Relaxed structures: ScFe12

In ScFe12, one Fe atom in 24 (site 3 of 3) was replaced by Cr or Ru. All runs used one cell of 26 atoms, in which the atoms and the lattice relaxed.

ScFe12 (I4/mmm), spin-polarized, relaxed in PBEsol:
{"group": "I4/mmm", "cell": {"a": 8.086, "c": 4.6}, "sites": [["Fe", "8f", 0.25, 0.25, 0.25], ["Fe", "8i", 0, 0.3578, 0], ["Fe", "8j", 0, 0.2197, 0.5], ["Sc", "2a", 0, 0, 0]]}

Cr substituting for Fe (site 3 of 3) in ScFe12 (I4/mmm), 1 in 24, spin-polarized, relaxed in PBEsol (doubtful):
26
Lattice="4.0599 4.0552 2.2974 4.0599 -4.0552 2.2974 4.0606 -4.0552 -6.8937" pbc="T T T"
Sc 4.094 -4.055 -6.861
Fe 8.1 -5.218 -4.602
Fe 5.86 -4.055 -4.582
Fe 8.1 -2.892 -4.602
Fe 4.058 -2.266 -4.596
Fe 10.152 -6.069 -3.445
Fe 6.085 -2.015 -3.446
Fe 10.152 -2.041 -3.445
Sc 4.088 -4.055 -2.33
Fe 6.989 -4.055 -2.297
Fe 9.287 -4.055 -2.325
Fe 8.118 -1.79 -2.298
Fe 4.053 -1.159 -2.291
Fe 6.318 0 -2.299
Fe 6.081 -2.02 -1.151
Fe 6.081 2.02 -1.151
Fe 10.145 -2.04 -1.148
Fe 5.866 -4.055 -0.017
Fe 8.113 -2.896 0.006
Fe 4.058 -2.295 0
Fe 2.922 0 -0.003
Fe 5.221 0 0.025
Fe 6.088 -2.023 1.146
Fe 6.088 2.023 1.146
Fe 8.118 -1.761 2.298
Cr 6.292 0 2.297

Ru substituting for Fe (site 3 of 3) in ScFe12 (I4/mmm), 1 in 24, spin-polarized, relaxed in PBEsol:
26
Lattice="4.0429 4.1088 2.3007 4.0429 -4.1088 2.3007 4.0433 -4.1088 -6.9029" pbc="T T T"
Sc 4.062 -4.109 -6.877
Fe 6.061 -6.129 -5.742
Fe 6.061 -2.088 -5.742
Fe 8.076 -5.27 -4.595
Fe 5.82 -4.109 -4.578
Fe 8.076 -2.948 -4.595
Fe 4.04 -2.277 -4.598
Fe 6.062 -2.046 -3.448
Sc 4.058 -4.109 -2.328
Fe 6.934 -4.109 -2.291
Fe 9.246 -4.109 -2.305
Fe 8.083 -1.832 -2.297
Fe 4.031 -1.154 -2.307
Fe 6.31 0 -2.302
Fe 2.011 -2.019 -1.16
Fe 6.056 -2.047 -1.157
Fe 10.105 -2.063 -1.147
Fe 5.771 -4.109 -0.025
Fe 8.073 -2.955 -0.007
Fe 4.046 -2.245 -0.004
Fe 2.889 0 -0.009
Fe 5.202 0 0.002
Fe 6.054 -2.09 1.141
Fe 10.098 -2.062 1.144
Fe 8.089 -1.864 2.297
Ru 6.407 0 2.3
